Relaxed structures from a DFT study of a regular Si-Si bond near the interface of SiO2 on Si0.75Ge0.25(001) strained to Si

They can include metastable forms and reference structures, such as a clean host or a free molecule. Learned potentials proposed many of the starting structures, and made any amorphous part.

A periodic cell (Ge20H6O69Si113, charge +1, net moment 1 μB), relaxed in r2SCAN:
208
Lattice="10.8886 0 0 0 10.8886 0 0.5327 0.1803 30.2467" pbc="T T T"
O 2.833 8.232 0.112
O 8.351 2.748 0.228
Si 1.669 7.143 0.54
Si 4.429 4.136 0.629
Si 3.954 9.355 0.577
Si 1.292 1.314 0.67
Si 7.278 1.6 0.73
Si 7.476 7.402 0.719
Si 9.166 9.123 0.711
Si 9.461 3.818 0.815
Si 2.833 5.455 1.805
Si 2.854 0.08 1.924
Si 8.345 5.563 1.945
Si 0.128 8.243 1.935
Si 5.608 8.242 1.893
Si 5.721 2.803 2.039
Si 0.085 2.654 2.146
Si 8.333 10.885 2.055
Si 4.234 6.816 3.201
Si 4.25 1.435 3.277
Si 1.536 4.116 3.274
Si 9.742 6.843 3.331
Si 1.51 9.593 3.293
Si 7.037 4.187 3.366
Si 6.889 9.59 3.351
Si 9.652 1.318 3.47
Si 2.916 8.214 4.612
Ge 5.553 0.064 4.74
Si 2.921 2.805 4.66
Si 8.357 2.797 4.747
Ge 0.186 5.456 4.72
Ge 5.574 5.501 4.699
Si 8.348 8.239 4.657
Ge 0.172 10.866 4.794
Ge 1.57 1.44 6.086
Ge 6.977 1.444 6.124
Si 4.24 4.122 6.096
Si 9.717 4.104 6.128
Ge 1.586 6.874 6.079
Ge 7.003 6.892 6.074
Si 4.21 9.542 6.084
Si 9.666 9.524 6.136
Si 8.352 0.044 7.499
Si 0.192 2.773 7.503
Si 5.602 2.807 7.498
Si 2.928 5.491 7.493
Si 8.365 5.494 7.458
Si 0.179 8.205 7.485
Si 5.617 8.245 7.468
Si 2.902 10.924 7.471
Si 4.236 1.428 8.806
Si 9.705 1.422 8.848
Si 1.575 4.112 8.838
Si 7.009 4.154 8.815
Si 9.714 6.845 8.823
Si 4.292 6.872 8.829
Si 1.555 9.561 8.826
Si 6.987 9.575 8.841
Ge 5.595 0.079 10.2
Si 2.943 2.785 10.225
Si 8.381 2.844 10.196
Ge 0.193 5.47 10.215
Ge 5.638 5.485 10.241
Si 8.356 8.196 10.186
Si 2.971 8.256 10.194
Ge 11.057 10.9 10.226
Ge 1.589 1.403 11.607
Ge 6.952 1.54 11.56
Si 4.285 4.116 11.641
Si 9.714 4.15 11.638
Ge 1.658 6.839 11.564
Si 9.674 9.512 11.583
Si 4.285 9.596 11.624
Ge 7.039 6.854 11.665
Si 8.274 10.958 12.817
Si 11.104 2.796 12.949
Si 11.103 8.141 12.891
Si 3.011 5.496 13.03
Si 5.66 8.268 12.998
Si 2.957 10.94 13.03
Si 5.636 2.857 13.098
Si 8.393 5.474 13.097
Si 9.643 1.402 14.111
Si 1.554 9.492 14.235
Si 1.615 4.104 14.313
Si 7.026 9.658 14.304
Si 4.283 1.444 14.422
Si 9.821 6.841 14.379
Si 4.351 6.927 14.395
Si 7.036 4.164 14.541
Si 9.003 8.837 15.304
Si 10.659 10.552 15.264
Si 8.352 2.543 15.702
Si 2.791 8.133 15.692
Si 2.992 2.868 15.798
Ge 11.093 5.336 15.775
Ge 5.566 10.88 15.814
Ge 5.83 5.792 15.942
O 11.018 0.234 16.763
O 2.107 2.003 16.901
Si 10.063 3.503 16.929
Si 3.947 9.601 17.049
Si 4.161 4.533 17.085
Si 1.752 6.528 17.109
Si 7.216 1.018 17.173
Si 0.583 1.673 17.385
Si 8.468 9.02 17.516
O 2.959 5.532 17.625
H 3.021 10.592 17.658
Ge 6.853 7.236 17.846
O 8.043 10.603 17.751
H 9.634 3.916 18.277
O 6.747 1.944 18.427
O 4.936 3.881 18.359
O 0.98 7.158 18.396
O 9.693 8.715 18.558
Si 5.114 8.536 18.746
O 0.491 1.415 18.964
Si 6.229 3.301 19.144
O 7.45 4.373 19.239
Si 10.525 7.49 19.237
O 9.56 6.173 19.272
Si 7.958 5.901 19.521
O 5.742 9.809 19.583
O 4.319 7.616 19.839
Si 10.901 1.173 20.473
O 5.726 2.959 20.621
O 9.282 1.041 20.683
O 10.996 7.997 20.696
O 0.651 10.648 20.976
O 7.784 6.252 21.1
Si 5.542 10.326 21.11
O 4.534 0.687 21.216
O 0.52 2.464 21.273
O 3.148 2.889 21.3
Si 4.387 7.621 21.462
Si 4.606 2.267 21.554
Si 10.884 9.316 21.634
O 6.983 10.808 21.634
Si 8.554 0.155 21.845
O 1.495 4.864 21.817
O 2.895 7.23 21.924
O 4.889 9.092 21.946
O 9.303 9.606 21.887
Si 1.72 3.247 21.996
O 5.42 6.537 22.064
Si 6.909 6.053 22.449
Si 2.238 5.986 22.714
O 6.928 4.49 22.88
O 0.745 9.038 23.034
O 5.123 2.513 23.069
O 8.752 0.914 23.255
O 3.46 5.193 23.423
O 1.64 2.74 23.522
O 7.463 6.942 23.687
Si 6.173 3.451 23.87
O 1.262 6.578 23.853
H 2.143 3.193 24.207
Si 0.544 7.976 24.233
O 9.868 7.684 24.38
Si 8.115 1.172 24.708
O 7.201 2.505 24.672
Si 3.951 5.101 24.947
Si 8.464 7.178 24.939
O 5.367 4.338 24.961
O 7.225 10.759 25.132
O 2.791 4.196 25.626
O 4.084 6.577 25.571
O 1.132 8.558 25.609
O 9.344 1.436 25.729
O 8.664 5.77 25.731
H 2.725 10.514 25.9
O 7.917 8.32 25.96
O 5.413 8.875 25.979
Si 6.883 9.552 26.161
O 0.746 2.721 26.443
Si 2.063 9.418 26.614
Si 4.523 7.693 26.658
Si 10.136 2.248 26.871
Si 2.032 3.575 26.901
O 9.31 3.603 27.226
Si 8.938 5.183 27.21
O 3.189 8.405 27.24
O 3.099 2.615 27.642
O 6.955 10.219 27.645
O 5.24 4.214 27.673
O 1.652 4.823 27.845
O 5.376 6.893 27.797
O 1.131 10.043 27.785
O 5.406 1.506 27.944
O 10.167 6.034 27.881
O 10.31 1.213 28.115
O 7.583 5.389 28.066
Si 4.57 2.851 28.26
Si 6.003 5.497 28.334
Si 6.174 0.282 28.687
Si 0.57 5.587 28.756
Si 11.02 10.807 28.788
O 9.931 9.751 29.38
O 1.352 6.814 29.471
H 7.741 7.343 29.53
O 5.106 10.251 29.492
O 7.234 0.974 29.688
O 10.925 4.527 29.844
H 2.34 2.427 29.915
O 4.454 3.124 29.859
O 5.774 5.408 29.947
O 0.924 0.383 30.122

A periodic cell (Ge20H6O69Si113, charge +1, net moment 1 μB), relaxed in HSE06:
208
Lattice="10.8886 0 0 0 10.8886 0 0.5327 0.1803 30.2467" pbc="T T T"
O 2.829 8.204 0.169
O 8.333 2.726 0.266
Si 4.416 4.125 0.643
Si 1.67 7.109 0.595
Si 3.947 9.326 0.636
Si 1.292 1.286 0.713
Si 7.261 1.577 0.764
Si 9.448 3.795 0.844
Si 7.468 7.39 0.772
Si 9.16 9.113 0.753
Si 2.828 5.431 1.844
Si 5.594 8.215 1.943
Si 2.833 0.045 1.969
Si 8.33 5.537 1.975
Si 0.11 8.21 1.964
Si 5.693 2.776 2.052
Si 8.305 10.863 2.089
Si 0.063 2.626 2.171
Si 4.214 6.79 3.249
Si 4.222 1.414 3.313
Si 1.515 4.088 3.307
Si 1.482 9.561 3.334
Si 7.007 4.162 3.389
Si 9.712 6.82 3.369
Si 6.866 9.566 3.396
Si 9.624 1.296 3.504
Si 2.884 8.186 4.639
Si 2.888 2.776 4.689
Ge 0.153 5.424 4.745
Ge 5.541 5.46 4.726
Si 8.312 8.207 4.691
Ge 5.518 0.037 4.772
Si 8.323 2.772 4.761
Ge 0.135 10.836 4.817
Ge 1.529 1.412 6.121
Si 4.197 4.093 6.134
Ge 1.547 6.85 6.109
Ge 6.955 6.858 6.114
Si 4.166 9.514 6.12
Ge 6.94 1.427 6.153
Si 9.67 4.076 6.158
Si 9.623 9.499 6.168
Si 0.136 2.741 7.524
Si 5.556 2.776 7.52
Si 2.879 5.462 7.514
Si 8.311 5.453 7.488
Si 5.559 8.209 7.498
Si 11.017 8.178 7.502
Si 2.851 10.888 7.496
Si 8.307 10.907 7.517
Si 4.187 1.396 8.826
Si 9.652 6.826 8.838
Si 9.649 1.394 8.883
Si 1.515 4.088 8.855
Si 6.954 4.111 8.86
Si 4.219 6.846 8.873
Si 1.497 9.528 8.857
Si 6.939 9.547 8.856
Si 2.885 2.757 10.218
Si 8.31 2.784 10.24
Ge 11.004 5.443 10.213
Si 2.876 8.213 10.238
Si 8.303 8.179 10.199
Ge 5.534 10.919 10.205
Ge 5.579 5.46 10.259
Ge 10.996 10.865 10.252
Ge 1.536 1.381 11.616
Ge 6.891 1.441 11.615
Si 4.21 4.084 11.642
Si 9.634 4.138 11.646
Ge 1.522 6.81 11.622
Si 9.612 9.483 11.626
Si 4.216 9.561 11.637
Ge 6.974 6.854 11.677
Si 11.051 2.8 12.923
Si 8.22 10.866 12.912
Si 2.917 5.456 13.02
Si 10.979 8.125 12.99
Si 5.587 8.252 13.017
Si 2.916 10.927 13.033
Si 5.553 2.805 13.074
Si 8.326 5.481 13.098
Si 9.57 1.441 14.1
Si 1.537 4.077 14.33
Si 1.55 9.443 14.251
Si 4.229 1.419 14.446
Si 4.255 6.883 14.355
Si 6.932 9.582 14.421
Si 6.926 4.157 14.458
Si 9.677 6.834 14.501
Si 10.647 10.574 15.09
Si 8.262 2.62 15.638
Si 2.782 8.105 15.718
Si 2.838 2.752 15.792
Ge 11.034 5.324 15.796
Si 8.375 8.335 15.825
Ge 5.639 5.648 15.865
Ge 5.52 10.889 15.871
O 1.858 1.723 16.698
O 10.67 10.914 16.829
Si 9.961 3.501 16.931
Si 7.178 1.167 17.137
Si 4.003 4.428 17.095
Si 1.708 6.518 17.11
Si 3.923 9.575 17.097
Si 0.392 1.605 17.364
Si 9.346 9.849 17.352
Ge 6.912 7.183 17.464
O 2.854 5.474 17.639
H 2.973 10.499 17.771
O 8.245 10.953 17.756
H 9.582 3.855 18.314
O 6.702 2.064 18.395
O 4.851 3.912 18.377
O 1.01 7.243 18.388
Si 5.314 8.556 18.626
O 9.929 9.013 18.593
O 0.385 1.276 18.915
Si 6.209 3.426 19.107
O 7.423 4.509 19.093
O 9.541 6.413 19.184
Si 10.592 7.652 19.236
Si 7.951 6.034 19.379
O 5.904 9.846 19.463
O 4.729 7.518 19.756
Si 10.924 1.215 20.487
O 5.796 3.121 20.615
O 11.055 8.082 20.715
O 9.324 1.116 20.758
O 4.661 0.785 21.034
O 7.73 6.305 20.969
Si 5.623 10.386 20.974
O 0.704 10.729 21.03
O 0.622 2.568 21.09
O 3.225 2.928 21.279
Si 4.54 7.649 21.372
Si 4.697 2.335 21.5
O 7.038 10.819 21.589
O 1.581 4.93 21.72
O 3.025 7.225 21.723
Si 10.938 9.391 21.672
O 4.886 9.183 21.772
Si 8.585 0.191 21.882
Si 1.784 3.319 21.912
O 9.356 9.657 21.899
O 5.523 6.677 22.187
Si 7.011 6.106 22.419
Si 2.339 6.053 22.604
O 6.976 4.55 22.871
O 5.216 2.522 23.015
O 0.795 9.13 23.062
O 8.735 0.918 23.3
O 1.602 2.8 23.419
O 3.505 5.249 23.378
O 7.706 6.959 23.602
O 1.371 6.681 23.72
Si 6.213 3.496 23.848
H 2.04 3.241 24.153
Si 0.666 8.034 24.24
O 10.018 7.705 24.494
O 7.23 2.559 24.67
Si 8.102 1.202 24.751
O 5.355 4.347 24.92
Si 3.944 5.118 24.919
Si 8.573 7.21 24.948
O 7.189 10.812 25.179
O 2.764 4.216 25.573
O 4.075 6.572 25.585
O 1.33 8.595 25.576
O 9.341 1.447 25.752
O 8.7 5.812 25.764
O 7.96 8.376 25.897
O 5.448 8.833 25.971
H 2.819 10.582 26.064
Si 6.889 9.561 26.171
O 0.769 2.707 26.416
Si 4.557 7.668 26.676
Si 2.147 9.437 26.686
Si 10.166 2.245 26.882
Si 2.044 3.58 26.874
O 9.358 3.614 27.222
Si 8.972 5.191 27.234
O 3.26 8.407 27.3
O 3.13 2.634 27.596
O 5.305 4.167 27.675
O 6.93 10.189 27.669
O 1.641 4.797 27.84
O 5.416 6.845 27.784
O 1.12 9.982 27.81
O 10.194 6.034 27.914
O 5.381 1.464 27.99
O 10.353 1.193 28.105
O 7.617 5.37 28.086
Si 4.581 2.837 28.269
Si 6.036 5.458 28.35
Si 6.164 0.25 28.732
Si 0.584 5.554 28.791
Si 11.029 10.783 28.812
O 9.928 9.755 29.422
O 1.384 6.756 29.516
H 7.723 7.33 29.586
O 5.116 10.219 29.554
O 7.232 0.954 29.71
O 4.422 3.14 29.853
O 10.912 4.495 29.863
H 2.37 2.398 29.973
O 5.777 5.38 29.954
O 0.945 0.367 30.126

A periodic cell (Ge20H6O69Si113, charge +2), relaxed in HSE06:
208
Lattice="10.8886 0 0 0 10.8886 0 0.5327 0.1803 30.2467" pbc="T T T"
O 2.834 8.214 0.167
O 8.339 2.734 0.269
Si 4.425 4.137 0.644
Si 1.674 7.121 0.592
Si 3.956 9.335 0.626
Si 1.297 1.297 0.709
Si 7.27 1.584 0.766
Si 9.453 3.804 0.843
Si 7.475 7.398 0.771
Si 9.166 9.121 0.753
Si 2.833 5.442 1.842
Si 5.599 8.223 1.938
Si 2.841 0.054 1.961
Si 8.334 5.545 1.974
Si 0.116 8.221 1.966
Si 5.701 2.785 2.053
Si 8.315 10.871 2.092
Si 0.07 2.636 2.169
Si 4.22 6.8 3.247
Si 4.226 1.422 3.308
Si 1.519 4.097 3.304
Si 1.491 9.574 3.333
Si 7.014 4.17 3.391
Si 9.715 6.828 3.367
Si 6.87 9.573 3.392
Si 9.635 1.306 3.505
Si 2.889 8.194 4.636
Si 2.89 2.783 4.684
Ge 0.154 5.43 4.741
Ge 5.544 5.468 4.726
Si 8.312 8.212 4.688
Ge 5.519 0.042 4.766
Si 8.33 2.779 4.761
Ge 0.146 10.849 4.821
Ge 1.54 1.425 6.133
Ge 6.943 1.431 6.145
Si 4.197 4.097 6.128
Ge 1.548 6.856 6.102
Ge 6.957 6.863 6.119
Si 4.171 9.52 6.119
Si 9.674 4.082 6.159
Si 9.625 9.507 6.157
Si 0.138 2.752 7.533
Si 5.555 2.777 7.51
Si 2.876 5.463 7.506
Si 8.313 5.454 7.491
Si 5.557 8.214 7.502
Si 11.015 8.184 7.488
Si 2.865 10.894 7.505
Si 8.305 10.907 7.508
Si 4.213 1.395 8.84
Si 9.655 6.837 8.832
Si 1.493 9.531 8.844
Si 9.643 1.393 8.875
Si 1.516 4.104 8.867
Si 6.946 4.106 8.852
Si 4.21 6.843 8.866
Si 6.944 9.549 8.857
Si 2.895 2.758 10.211
Si 8.299 2.777 10.231
Ge 5.573 5.457 10.249
Ge 11.008 5.478 10.221
Si 2.863 8.213 10.226
Si 8.301 8.176 10.199
Ge 5.57 10.924 10.234
Ge 10.988 10.86 10.239
Ge 1.529 1.382 11.59
Si 4.209 4.085 11.639
Si 9.607 4.162 11.605
Si 4.218 9.543 11.612
Si 9.608 9.486 11.624
Ge 6.939 1.432 11.672
Ge 1.51 6.853 11.658
Ge 6.962 6.85 11.669
Si 11.025 2.823 12.852
Si 2.919 5.472 13.01
Si 5.573 8.24 13.01
Si 10.933 8.154 13.037
Si 8.279 10.844 12.983
Si 2.9 10.895 12.995
Si 5.55 2.802 13.077
Si 8.3 5.464 13.087
Si 9.671 1.441 14.132
Si 1.49 4.101 14.267
Si 1.564 9.422 14.293
Si 4.219 1.373 14.405
Si 4.263 6.859 14.364
Si 6.909 9.561 14.421
Si 6.931 4.123 14.47
Si 9.629 6.811 14.504
Si 0.447 0.279 15.267
Si 8.296 2.599 15.653
Si 2.759 2.709 15.657
Si 2.812 8.081 15.742
Ge 11.027 5.329 15.791
Si 8.283 8.259 15.824
Ge 5.605 5.581 15.875
Ge 5.507 10.886 15.867
O 1.449 1.468 16.248
O 10.556 10.94 16.825
Si 9.905 3.582 17.005
Si 7.167 1.15 17.135
Si 3.933 4.351 17.112
Si 1.698 6.502 17.118
Si 3.913 9.59 17.108
Si 9.284 9.798 17.301
Si 11.102 1.628 17.446
Ge 6.842 7.157 17.488
O 2.804 5.409 17.646
H 2.936 10.534 17.724
O 8.193 10.898 17.749
O 6.715 2.056 18.393
O 4.796 3.815 18.367
H 9.525 3.935 18.382
O 0.991 7.217 18.388
O 9.917 8.989 18.534
Si 5.277 8.569 18.655
O 0.538 1.263 18.936
Si 6.18 3.4 19.11
O 7.36 4.519 19.075
O 9.504 6.41 19.157
Si 10.565 7.641 19.222
Si 7.917 6.031 19.391
O 5.894 9.849 19.472
O 4.69 7.53 19.773
Si 10.985 1.197 20.518
O 5.79 3.104 20.619
O 9.376 1.096 20.718
O 11.027 8.081 20.693
O 7.727 6.292 20.977
Si 5.637 10.388 20.993
O 0.744 10.703 21.041
O 4.661 0.775 21.057
O 0.646 2.563 21.108
O 3.233 2.925 21.295
Si 4.534 7.651 21.4
Si 4.7 2.324 21.526
O 7.066 10.84 21.555
O 1.592 4.934 21.734
Si 10.947 9.371 21.681
O 3.02 7.239 21.76
O 4.921 9.177 21.795
Si 8.61 0.204 21.867
Si 1.8 3.326 21.941
O 9.372 9.667 21.903
O 5.52 6.657 22.178
Si 7.007 6.095 22.434
Si 2.347 6.05 22.634
O 6.98 4.538 22.872
O 5.23 2.513 23.032
O 0.81 9.091 23.058
O 8.752 0.954 23.27
O 1.613 2.803 23.441
O 3.521 5.24 23.387
O 7.694 6.958 23.609
O 1.38 6.66 23.758
Si 6.226 3.49 23.865
H 2.038 3.243 24.184
Si 0.665 8.016 24.259
O 10.012 7.692 24.478
Si 8.13 1.204 24.741
O 7.248 2.556 24.679
O 5.369 4.345 24.931
Si 3.959 5.119 24.932
Si 8.572 7.204 24.954
O 7.228 10.803 25.154
O 2.776 4.222 25.584
O 4.097 6.58 25.579
O 1.31 8.597 25.591
O 9.375 1.447 25.732
O 8.698 5.804 25.762
O 7.97 8.372 25.904
O 5.462 8.846 25.966
H 2.815 10.581 26.05
Si 6.906 9.568 26.165
O 0.781 2.717 26.423
Si 4.572 7.678 26.673
Si 2.15 9.44 26.688
Si 10.178 2.246 26.879
Si 2.056 3.587 26.887
O 9.358 3.608 27.218
Si 8.977 5.186 27.234
O 3.269 8.411 27.29
O 3.14 2.638 27.605
O 5.307 4.181 27.679
O 6.946 10.21 27.656
O 5.431 6.858 27.782
O 1.137 9.989 27.823
O 1.658 4.805 27.853
O 10.203 6.031 27.904
O 5.397 1.478 27.993
O 10.358 1.193 28.1
O 7.626 5.372 28.092
Si 4.591 2.847 28.274
Si 6.044 5.47 28.353
Si 6.177 0.259 28.728
Si 0.59 5.563 28.791
Si 11.036 10.788 28.814
O 9.935 9.759 29.423
O 1.381 6.77 29.518
O 5.129 10.222 29.545
H 7.733 7.338 29.585
O 7.241 0.954 29.717
O 4.433 3.148 29.86
O 10.917 4.507 29.866
H 2.375 2.408 29.969
O 5.784 5.394 29.957
O 0.941 0.379 30.134

A periodic cell (Ge20H6O69Si113), relaxed in r2SCAN:
208
Lattice="10.8886 0 0 0 10.8886 0 0.5327 0.1803 30.2467" pbc="T T T"
O 2.819 8.212 0.13
O 8.329 2.719 0.238
Si 4.424 4.135 0.616
Si 1.662 7.117 0.579
Si 3.947 9.333 0.596
Si 1.281 1.311 0.693
Si 7.254 1.572 0.749
Si 7.459 7.392 0.745
Si 9.152 9.118 0.732
Si 9.438 3.791 0.834
Si 2.82 5.428 1.825
Si 2.828 0.055 1.939
Si 5.582 8.217 1.925
Si 5.687 2.782 2.04
Si 8.318 5.538 1.961
Si 0.101 8.215 1.955
Si 8.294 10.86 2.086
Si 0.043 2.619 2.174
Si 4.203 6.789 3.245
Si 4.21 1.418 3.306
Si 1.502 4.087 3.304
Si 1.476 9.57 3.324
Si 6.998 4.162 3.391
Si 9.699 6.821 3.366
Si 6.85 9.562 3.396
Si 9.61 1.288 3.515
Si 2.867 8.185 4.64
Si 2.872 2.773 4.699
Ge 0.136 5.422 4.75
Ge 5.527 5.456 4.734
Si 8.292 8.198 4.703
Ge 5.501 0.034 4.774
Si 8.306 2.766 4.775
Ge 0.127 10.829 4.829
Ge 1.514 1.408 6.142
Ge 1.528 6.849 6.12
Ge 6.936 6.848 6.137
Si 4.147 9.512 6.13
Ge 6.919 1.421 6.168
Si 4.183 4.09 6.151
Si 9.655 4.072 6.173
Si 9.608 9.489 6.181
Si 5.537 2.765 7.548
Si 8.29 5.436 7.518
Si 2.855 5.46 7.534
Si 5.531 8.202 7.519
Si 10.992 8.161 7.528
Si 2.836 10.883 7.526
Si 8.288 10.898 7.535
Si 11.004 2.734 7.551
Si 4.175 1.387 8.873
Si 9.62 1.386 8.916
Si 1.498 4.079 8.887
Si 6.934 4.091 8.905
Si 4.186 6.844 8.908
Si 9.636 6.797 8.88
Si 1.462 9.528 8.883
Si 6.915 9.539 8.878
Si 8.273 8.162 10.222
Si 2.863 2.749 10.267
Si 8.282 2.756 10.31
Ge 5.546 5.444 10.291
Ge 10.977 5.401 10.271
Si 2.828 8.214 10.277
Ge 5.535 10.913 10.254
Ge 10.972 10.871 10.292
Si 9.57 9.482 11.641
Ge 1.502 1.391 11.675
Ge 6.874 1.414 11.719
Si 4.192 4.074 11.702
Si 9.631 4.078 11.733
Ge 1.481 6.795 11.665
Ge 6.947 6.83 11.703
Si 4.174 9.58 11.664
Si 10.905 8.111 12.999
Si 5.521 8.225 13.009
Si 8.208 10.82 13.008
Si 11.015 2.726 13.078
Si 2.873 5.442 13.069
Si 8.29 5.442 13.13
Si 2.884 10.944 13.088
Si 5.508 2.782 13.172
Si 1.483 9.43 14.206
Si 9.581 1.286 14.29
Si 1.519 4.097 14.436
Si 4.23 6.868 14.393
Si 6.826 9.533 14.434
Si 6.936 4.111 14.539
Si 9.59 6.842 14.518
Si 4.125 1.475 14.591
Si 11.066 10.806 15.471
Si 2.755 8.155 15.692
Si 8.338 2.622 15.753
Ge 10.998 5.426 15.822
Si 8.145 8.19 15.841
Ge 5.64 5.642 15.889
Ge 5.501 10.915 15.888
Si 2.879 2.961 16.032
O 1.217 0.962 16.146
O 10.557 10.014 16.796
Si 10.071 3.587 16.993
Si 1.678 6.629 17.123
Si 3.909 9.588 17.098
Si 7.188 1.14 17.166
Si 4.029 4.593 17.184
Si 1.011 2.126 17.282
Si 9.125 9.578 17.384
Ge 6.85 7.074 17.503
O 2.865 5.645 17.716
O 8.219 10.885 17.749
H 2.997 10.511 17.831
O 6.594 2.004 18.415
H 9.697 3.881 18.389
O 0.9 7.351 18.363
O 4.861 4.03 18.475
Si 5.291 8.517 18.607
O 0.641 1.369 18.699
O 9.498 8.786 18.761
Si 6.199 3.398 19.129
O 7.474 4.404 19.119
O 9.577 6.223 19.263
Si 10.475 7.584 19.274
Si 7.965 5.94 19.378
O 5.88 9.833 19.415
O 4.726 7.51 19.782
Si 11.049 1.228 20.242
O 9.435 1.144 20.554
O 5.829 3.093 20.654
O 11.012 8.046 20.73
O 0.761 10.702 20.809
O 7.678 6.287 20.949
Si 5.673 10.396 20.924
O 0.692 2.557 20.969
O 4.664 0.762 21.055
O 3.259 2.938 21.294
Si 4.571 7.666 21.392
O 7.112 10.905 21.423
Si 4.715 2.313 21.519
O 1.605 4.963 21.629
Si 10.978 9.432 21.578
Si 8.658 0.304 21.726
Si 1.787 3.344 21.84
O 3.039 7.292 21.751
O 5.013 9.182 21.786
O 9.422 9.776 21.874
O 5.499 6.65 22.229
Si 7.001 6.094 22.412
Si 2.326 6.081 22.555
O 6.994 4.538 22.876
O 5.219 2.502 23.047
O 0.851 9.197 22.98
O 8.714 1.082 23.143
O 1.521 2.869 23.357
O 3.465 5.249 23.352
O 7.718 6.968 23.573
O 1.325 6.701 23.653
Si 6.215 3.498 23.855
H 1.974 3.301 24.089
Si 0.679 8.095 24.152
O 10.019 7.81 24.429
Si 8.137 1.231 24.643
O 7.228 2.571 24.703
O 5.352 4.382 24.901
Si 3.935 5.146 24.884
Si 8.604 7.24 24.9
O 7.269 10.795 25.065
O 4.07 6.614 25.531
O 1.366 8.63 25.496
O 9.395 1.451 25.639
O 2.767 4.247 25.566
O 8.771 5.834 25.705
O 7.97 8.367 25.885
O 5.463 8.87 25.916
Si 6.92 9.585 26.101
H 2.814 10.632 26.051
O 0.781 2.714 26.38
Si 4.568 7.704 26.624
Si 2.149 9.463 26.638
Si 10.169 2.244 26.81
Si 2.051 3.588 26.854
O 9.352 3.61 27.157
Si 8.983 5.195 27.18
O 3.272 8.444 27.257
O 3.129 2.627 27.572
O 5.284 4.186 27.636
O 6.955 10.236 27.594
O 5.419 6.87 27.737
O 1.648 4.793 27.84
O 1.097 9.973 27.762
O 10.193 6.027 27.898
O 10.326 1.189 28.038
O 5.392 1.476 27.953
O 7.61 5.378 28.009
Si 4.583 2.844 28.237
Si 6.032 5.476 28.302
Si 6.176 0.254 28.687
Si 0.581 5.551 28.782
Si 11.02 10.795 28.766
O 9.923 9.775 29.401
O 1.369 6.768 29.497
O 5.129 10.2 29.497
H 7.714 7.334 29.556
O 7.235 0.946 29.686
O 4.442 3.138 29.826
O 10.91 4.486 29.852
O 5.782 5.391 29.911
H 2.353 2.468 29.99
O 0.96 0.407 30.055
